Relaxed structures: P41212 TeO2(110) on Fm-3m SnTe(111)

2 cells of TeO2(110) on 6 of SnTe(111), with [001] along [11-2]; the film is strained by +2.1% and −0.5% in the plane and −0.4% along its normal. The learned potential PET-MAD placed the film on the substrate, for up to three pairs of terminations. DFT then relaxed up to 6 Å on each side of the interface, with the rest of the substrate held and the rest of the film rigid, and the same atoms of each slab alone.

The strained slab of P41212 TeO2(110) alone (96 O and 48 Te atoms), relaxed in r2SCAN+rVV10:
144
Lattice="-6.7216 -3.8807 0 6.7216 -11.6422 0 0 0 34.56" pbc="T T F"
O 2.261 -7.303 6.921
O -1.098 -1.482 6.919
Te 4.103 -11.668 7.372
Te 3.85 -8.144 7.368
Te 0.74 -5.847 7.371
Te 0.49 -2.323 7.368
O 3.05 -9.822 7.619
O -0.312 -4 7.619
O 3.076 -12.712 8.489
O 5.363 -10.856 8.476
O -0.288 -6.891 8.488
O 2.001 -5.036 8.476
O 0.238 -10.708 9.146
O -3.123 -4.886 9.146
O 4.021 -7.556 9.168
O 0.661 -1.735 9.168
O -1.743 -8.915 9.912
O -5.103 -3.094 9.913
O -0.602 -12.962 10.32
Te -1.093 -10.923 10.339
O -3.964 -7.141 10.32
Te -4.453 -5.102 10.339
Te 2.211 -13.048 10.472
Te -1.151 -7.227 10.472
Te 5.482 -10.824 10.596
Te 2.12 -5.004 10.595
Te 2.06 -9.084 10.71
Te -1.301 -3.263 10.71
O 3.62 -10.58 10.774
O 0.258 -4.76 10.774
O 0.624 -7.612 11.021
O -2.735 -1.789 11.022
O 1.07 -10.216 11.871
O 3.108 -8.069 11.905
O -2.29 -4.395 11.871
O -0.253 -2.247 11.905
O 1.776 -13.615 12.482
O -1.585 -7.794 12.481
O 5.611 -10.417 12.65
O 2.25 -4.596 12.649
O -0.179 -11.914 13.478
O -2.389 -10.133 13.493
O -3.54 -6.093 13.478
O -5.75 -4.312 13.493
Te 0.4 -13.933 13.732
Te -2.961 -8.112 13.732
Te 0.473 -10.197 13.922
Te 3.669 -7.968 13.932
Te -2.888 -4.375 13.922
Te 0.308 -2.147 13.932
Te 3.753 -11.995 14.089
Te 0.392 -6.173 14.089
O 2.325 -10.459 14.282
O 1.824 -7.697 14.316
O -1.036 -4.638 14.282
O -1.537 -1.876 14.316
O 2.668 -13.026 15.24
O -0.693 -7.205 15.24
O 4.818 -10.957 15.257
O 1.457 -5.135 15.257
O 0.207 -10.708 15.955
O 3.944 -7.477 15.972
O -3.154 -4.887 15.955
O 0.584 -1.656 15.972
O -1.86 -9.003 16.843
O -5.221 -3.182 16.843
O -0.709 -13.043 16.857
O -4.07 -7.222 16.857
Te -1.28 -11.022 17.097
Te -4.641 -5.201 17.097
Te 2.153 -13.107 17.286
Te 5.35 -10.879 17.297
Te -1.208 -7.286 17.286
Te 1.989 -5.058 17.297
Te 2.073 -9.084 17.453
Te -1.288 -3.263 17.453
O 0.644 -7.548 17.646
O -2.717 -1.727 17.646
O 3.504 -10.607 17.68
O 0.144 -4.786 17.68
O 0.987 -10.116 18.605
O 3.138 -8.046 18.621
O -2.374 -4.295 18.605
O -0.223 -2.225 18.621
O 1.888 -13.618 19.32
O 5.625 -10.388 19.337
O -1.473 -7.797 19.32
O 2.264 -4.567 19.337
O -0.179 -11.914 20.208
O -2.389 -10.133 20.222
O -3.54 -6.093 20.208
O -5.75 -4.312 20.222
Te 0.4 -13.933 20.461
Te -2.961 -8.112 20.461
Te 0.473 -10.197 20.651
Te 3.669 -7.968 20.662
Te -2.888 -4.375 20.651
Te 0.308 -2.147 20.662
Te 3.753 -11.995 20.818
Te 0.392 -6.173 20.818
O 2.325 -10.459 21.011
O 1.824 -7.697 21.045
O -1.036 -4.638 21.011
O -1.537 -1.876 21.045
O 2.659 -13.086 21.915
O -0.701 -7.265 21.915
O 4.73 -10.978 22.083
O 1.37 -5.157 22.083
O 0.121 -10.67 22.674
O 3.927 -7.381 22.692
O -3.24 -4.849 22.674
O 0.567 -1.56 22.692
O -0.778 -13.013 23.501
O -4.139 -7.192 23.501
O -1.798 -8.931 23.795
O -5.159 -3.11 23.795
Te -1.311 -11.037 23.874
Te -4.672 -5.216 23.874
Te 2.276 -13.009 23.991
Te -1.085 -7.188 23.991
Te 5.428 -10.874 24.089
Te 2.067 -5.052 24.089
Te 2.257 -8.98 24.22
O 0.755 -7.508 24.235
Te -1.104 -3.159 24.22
O -2.606 -1.687 24.235
O 3.663 -10.551 24.654
O 0.302 -4.73 24.654
O 1.014 -10.114 25.394
O 3.144 -7.917 25.388
O -2.346 -4.293 25.394
O -0.217 -2.095 25.388
O -0.551 -14.108 26.059
O 2.23 -13.113 26.116
O -3.911 -8.287 26.059
O -1.131 -7.292 26.116
O -1.447 -9.835 26.931
O -4.808 -4.014 26.931
Te 0.864 -13.795 27.209
Te 0.418 -9.944 27.207
Te -2.497 -7.974 27.209
Te -2.943 -4.123 27.207
O 0.371 -11.746 27.679
O -2.99 -5.926 27.679

The interface (96 O, 42 Sn and 90 Te atoms), relaxed in r2SCAN+rVV10:
228
Lattice="-6.7216 -3.8807 0 6.7216 -11.6422 0 0 0 60.48" pbc="T T F"
Sn 2.183 -9.09 6.814
Sn -0.057 -5.209 6.814
Sn -2.298 -1.329 6.814
Te 2.282 -14.194 8.345
Te 4.452 -10.363 8.285
Te 0.041 -10.313 8.345
Te 2.212 -6.482 8.285
Te -2.199 -6.432 8.345
Te -0.029 -2.602 8.285
Sn 2.186 -11.666 10.033
Sn -0.054 -7.785 10.033
Sn -2.295 -3.905 10.033
Sn 4.451 -7.787 10.34
Sn 2.211 -3.907 10.34
Sn -0.03 -0.026 10.34
Te -0.022 -12.947 12.003
Te -2.263 -9.066 12.003
Te -4.503 -5.185 12.003
Te 4.518 -12.909 12.07
Te 2.277 -9.029 12.07
Te 0.037 -5.148 12.07
Sn 0 -10.349 13.876
Sn 4.481 -10.349 13.876
Sn -2.24 -6.468 13.876
Sn 2.24 -6.468 13.876
Sn -4.481 -2.587 13.876
Sn 0 -2.587 13.876
Te 2.24 -11.642 15.705
Te 0 -7.761 15.705
Te 4.481 -7.761 15.705
Te -2.241 -3.881 15.705
Te 2.241 -3.881 15.705
Te 0 0 15.705
Sn 0 -12.936 17.535
Sn -2.24 -9.055 17.535
Sn 2.24 -9.055 17.535
Sn -4.481 -5.174 17.535
Sn 0 -5.174 17.535
Sn -2.24 -1.294 17.535
Te 0 -10.349 19.364
Te 4.481 -10.349 19.364
Te -2.24 -6.468 19.364
Te 2.24 -6.468 19.364
Te -4.481 -2.587 19.364
Te 0 -2.587 19.364
Sn 2.24 -11.642 21.193
Sn 0 -7.761 21.193
Sn 4.481 -7.761 21.193
Sn -2.241 -3.881 21.193
Sn 2.241 -3.881 21.193
Sn 0 0 21.193
Te 0 -12.936 23.023
Te -2.24 -9.055 23.023
Te 2.24 -9.055 23.023
Te -4.481 -5.174 23.023
Te 0 -5.174 23.023
Te -2.24 -1.294 23.023
Sn 0 -10.349 24.852
Sn 4.481 -10.349 24.852
Sn -2.24 -6.468 24.852
Sn 2.24 -6.468 24.852
Sn -4.481 -2.587 24.852
Sn 0 -2.587 24.852
Te -2.264 -3.881 26.524
Te 6.695 -11.652 26.595
Te 2.212 -11.632 26.609
Te -4.431 -7.792 26.591
Te -0.011 -7.774 26.566
Te 4.414 -7.795 26.616
Sn -2.211 -8.989 28.52
Sn -0.082 -5.151 28.469
Sn -2.3 -1.339 28.519
Sn 0.152 -12.955 28.585
Sn 2.252 -9.001 28.602
Sn -4.371 -5.15 28.584
Te 4.505 -10.464 30.106
Te 2.064 -6.306 30.134
Te 0.016 -2.564 30.053
Te -2.145 -6.474 30.153
Te -4.458 -2.641 30.305
Te -0.041 -10.362 30.412
O 2.79 -8.71 32.237
Sn 0.979 -7.722 32.601
Sn 0.545 -12.097 32.842
Te 3.396 -10.435 32.824
O -1.887 -3.383 32.845
Te -0.025 -3.529 32.893
Te 0.329 -15.135 32.968
Te -2.564 -10.367 32.972
Sn -3.279 -4.957 32.966
O 0.545 -1.856 33.476
O -1.446 -11.755 33.566
O 2.486 -6.646 33.951
O -4.727 -3.504 33.982
O -1.847 -9.04 34.132
O 5.872 -11.312 34.479
O -2.282 -5.827 34.665
O 2.909 -9.716 34.777
O 1.032 -11.959 34.883
O -0.161 -3.882 34.951
O 0.477 -9.342 35.636
O 0.173 -6.504 35.63
O 3.557 -12.177 35.75
O -2.695 -3.409 35.85
Te 1.956 -10.778 36.02
Te -1.286 -4.985 36.005
Te -1.316 -8.956 36.102
Te 1.945 -6.819 36.2
Te -4.508 -3.099 36.195
Te -1.34 -0.774 36.17
Te -4.703 -6.877 36.333
Te -1.347 -12.757 36.394
O -1.973 -10.69 36.457
O 2.551 -5.058 36.47
O -5.225 -4.824 36.487
O 5.933 -10.791 36.997
O 0.077 -12.245 37.533
O 3.884 -9.103 37.543
O -3.252 -6.541 37.501
O 0.608 -3.321 37.534
O 4.735 -12.678 38.196
O -0.644 -8.974 38.21
O 1.353 -6.784 38.171
O -4.065 -3.144 38.203
O 2.248 -12.194 39.114
O 1.81 -9.39 39.128
O -1.113 -6.373 39.114
O -1.551 -3.568 39.128
Te 0.346 -7.885 39.368
Te -3.015 -2.063 39.368
Te 0.434 -11.9 39.557
Te 3.628 -9.674 39.568
Te -2.926 -6.079 39.557
Te 0.267 -3.852 39.568
Te -3.009 -9.819 39.725
Te -6.37 -3.998 39.725
O -0.264 -13.635 39.917
O -3.625 -7.814 39.917
O 4.315 -7.94 39.951
O 0.955 -2.119 39.951
O 5.641 -12.163 40.892
O -1.573 -9.395 40.876
O 2.281 -6.342 40.892
O -4.934 -3.574 40.876
O 1.01 -11.926 41.591
O 3.065 -9.666 41.608
O -2.351 -6.105 41.591
O -0.296 -3.845 41.608
O 3.491 -12.3 42.493
O 0.567 -9.284 42.479
O 0.13 -6.479 42.493
O -2.794 -3.462 42.479
Te 2.026 -10.795 42.732
Te -1.335 -4.974 42.732
Te -1.246 -8.99 42.922
Te 1.947 -6.763 42.933
Te -4.607 -3.169 42.922
Te -1.413 -0.942 42.933
Te -1.329 -12.73 43.089
Te -4.69 -6.909 43.089
O 5.996 -10.85 43.316
O -1.945 -10.725 43.282
O 2.635 -5.029 43.316
O -5.305 -4.904 43.282
O 0.107 -12.306 44.24
O -3.253 -6.484 44.24
O 3.961 -9.252 44.257
O 0.6 -3.431 44.257
O 4.746 -12.577 44.972
O -0.671 -9.015 44.956
O 1.385 -6.756 44.972
O -4.031 -3.194 44.956
O 2.248 -12.194 45.843
O -1.113 -6.373 45.843
O 1.81 -9.39 45.858
O -1.551 -3.568 45.858
Te 0.346 -7.885 46.097
Te -3.015 -2.063 46.097
Te 0.434 -11.9 46.286
Te 3.628 -9.674 46.297
Te -2.926 -6.079 46.286
Te 0.267 -3.852 46.297
Te -3.009 -9.819 46.454
Te -6.37 -3.998 46.454
O -0.264 -13.635 46.647
O -3.625 -7.814 46.647
O 4.315 -7.94 46.68
O 0.955 -2.119 46.68
O 5.627 -12.16 47.615
O -1.582 -9.447 47.643
O 2.266 -6.339 47.615
O -4.943 -3.626 47.643
O 1.07 -11.85 48.306
O 3.054 -9.634 48.315
O -2.291 -6.029 48.306
O -0.307 -3.813 48.315
O 0.563 -9.237 49.165
O -2.798 -3.416 49.165
O 3.51 -12.213 49.285
O 0.15 -6.392 49.285
Te 2.033 -10.717 49.499
Te -1.328 -4.896 49.499
Te -1.254 -8.94 49.653
Te 1.977 -6.7 49.698
Te -4.614 -3.119 49.653
Te -1.384 -0.879 49.698
Te -1.493 -12.717 49.822
Te -4.854 -6.896 49.822
O 6.011 -10.791 49.959
O 2.65 -4.97 49.959
O -1.858 -10.637 50.173
O -5.219 -4.816 50.173
O 0.075 -12.437 51.018
O 3.879 -9.187 50.989
O -3.285 -6.616 51.018
O 0.518 -3.366 50.989
O -0.476 -8.815 51.697
O -3.837 -2.994 51.697
O 4.79 -12.464 51.779
O 1.43 -6.642 51.779
O 2.159 -11.879 52.601
O -1.202 -6.058 52.601
Te 3.498 -13.287 52.823
Te 0.137 -7.466 52.823
Te 0.224 -12.196 52.931
Te -3.137 -6.375 52.931
O 0.372 -13.859 53.604
O -2.989 -8.038 53.604

The strained slab of P41212 TeO2(110) alone (96 O and 48 Te atoms), relaxed in r2SCAN+rVV10:
144
Lattice="-6.7216 -3.8807 0 6.7216 -11.6422 0 0 0 34.56" pbc="T T F"
O 2.076 -8.791 6.518
O -1.284 -2.971 6.517
Te 3.364 -9.743 7.313
Te 0.004 -3.922 7.313
Te -2.743 -10.263 7.394
Te -6.104 -4.443 7.394
O 4.563 -8.226 7.678
O 1.203 -2.406 7.677
O -1.42 -9.494 8.425
O -4.781 -3.674 8.425
O 5.859 -12.047 8.485
O 2.497 -6.225 8.485
O 0.961 -11.933 9.217
O 2.92 -9.707 9.174
O -2.4 -6.11 9.217
O -0.44 -3.886 9.174
O 3.579 -12.267 9.994
O 0.218 -6.444 9.994
O 0.623 -9.307 10.254
O -2.739 -3.485 10.254
Te 1.931 -10.946 10.381
Te -1.43 -5.124 10.381
Te -1.205 -9.027 10.508
Te -4.567 -3.205 10.508
Te 1.962 -6.803 10.557
Te -1.398 -0.983 10.557
Te -1.291 -12.782 10.723
Te -4.652 -6.96 10.723
O -1.87 -10.752 10.889
O -5.231 -4.93 10.889
O 5.998 -10.913 11.017
O 2.637 -5.091 11.017
O 0.137 -12.387 11.897
O 3.983 -9.205 11.904
O -3.224 -6.565 11.896
O 0.622 -3.383 11.904
O 4.691 -12.655 12.537
O 1.33 -6.834 12.537
O -0.733 -8.972 12.584
O -4.094 -3.151 12.584
O 2.229 -12.216 13.478
O 1.792 -9.412 13.493
O -1.132 -6.395 13.478
O -1.569 -3.59 13.493
Te 0.327 -7.907 13.732
Te -3.034 -2.085 13.732
Te 0.416 -11.922 13.921
Te 3.609 -9.695 13.932
Te -2.945 -6.101 13.921
Te 0.248 -3.874 13.932
Te -3.028 -9.841 14.089
Te -6.389 -4.02 14.089
O -0.283 -13.657 14.282
O 4.297 -7.962 14.316
O -3.644 -7.836 14.282
O 0.936 -2.141 14.316
O -1.592 -9.417 15.24
O -4.952 -3.596 15.24
O 5.623 -12.185 15.256
O 2.262 -6.363 15.256
O 0.991 -11.948 15.955
O 3.047 -9.688 15.972
O -2.37 -6.127 15.955
O -0.314 -3.867 15.972
O 0.549 -9.306 16.843
O -2.812 -3.484 16.843
O 3.472 -12.322 16.857
O 0.111 -6.501 16.857
Te 2.007 -10.817 17.096
Te -1.353 -4.996 17.096
Te -1.265 -9.012 17.286
Te 1.929 -6.785 17.297
Te -4.625 -3.191 17.286
Te -1.432 -0.964 17.297
Te -1.348 -12.752 17.453
Te -4.709 -6.931 17.453
O -1.963 -10.746 17.646
O -5.324 -4.925 17.646
O 5.977 -10.872 17.68
O 2.616 -5.051 17.68
O 0.089 -12.327 18.605
O 3.942 -9.274 18.621
O -3.272 -6.506 18.605
O 0.582 -3.453 18.621
O 4.727 -12.599 19.336
O -0.689 -9.037 19.32
O 1.366 -6.778 19.336
O -4.05 -3.216 19.32
O 2.229 -12.216 20.207
O 1.792 -9.412 20.222
O -1.132 -6.395 20.207
O -1.569 -3.59 20.222
Te 0.327 -7.907 20.461
Te -3.034 -2.085 20.461
Te 0.416 -11.922 20.651
Te 3.609 -9.695 20.661
Te -2.945 -6.101 20.651
Te 0.248 -3.874 20.661
Te -3.028 -9.841 20.818
Te -6.389 -4.02 20.818
O -0.283 -13.657 21.011
O 4.297 -7.962 21.045
O -3.644 -7.836 21.011
O 0.936 -2.141 21.045
O 5.608 -12.182 21.979
O -1.601 -9.469 22.007
O 2.247 -6.361 21.979
O -4.961 -3.648 22.007
O 1.052 -11.872 22.67
O 3.035 -9.656 22.679
O -2.309 -6.051 22.67
O -0.326 -3.835 22.679
O 0.544 -9.259 23.529
O -2.817 -3.438 23.529
O 3.492 -12.235 23.649
O 0.131 -6.414 23.649
Te 2.015 -10.739 23.863
Te -1.346 -4.918 23.863
Te -1.272 -8.962 24.017
Te -4.633 -3.141 24.017
Te 1.958 -6.722 24.062
Te -1.403 -0.9 24.062
Te -1.511 -12.739 24.186
Te -4.872 -6.918 24.186
O 5.992 -10.813 24.323
O 2.632 -4.992 24.323
O -1.876 -10.659 24.537
O -5.237 -4.838 24.537
O 0.057 -12.459 25.383
O 3.86 -9.209 25.353
O -3.304 -6.638 25.383
O 0.499 -3.387 25.353
O 4.772 -12.485 26.143
O -0.495 -8.837 26.061
O 1.411 -6.664 26.143
O -3.855 -3.016 26.061
O 2.14 -11.9 26.965
O -1.22 -6.079 26.965
Te 3.479 -13.309 27.187
Te 0.118 -7.488 27.187
Te 0.205 -12.218 27.295
Te -3.156 -6.397 27.295
O 0.353 -13.881 27.968
O -3.007 -8.06 27.968
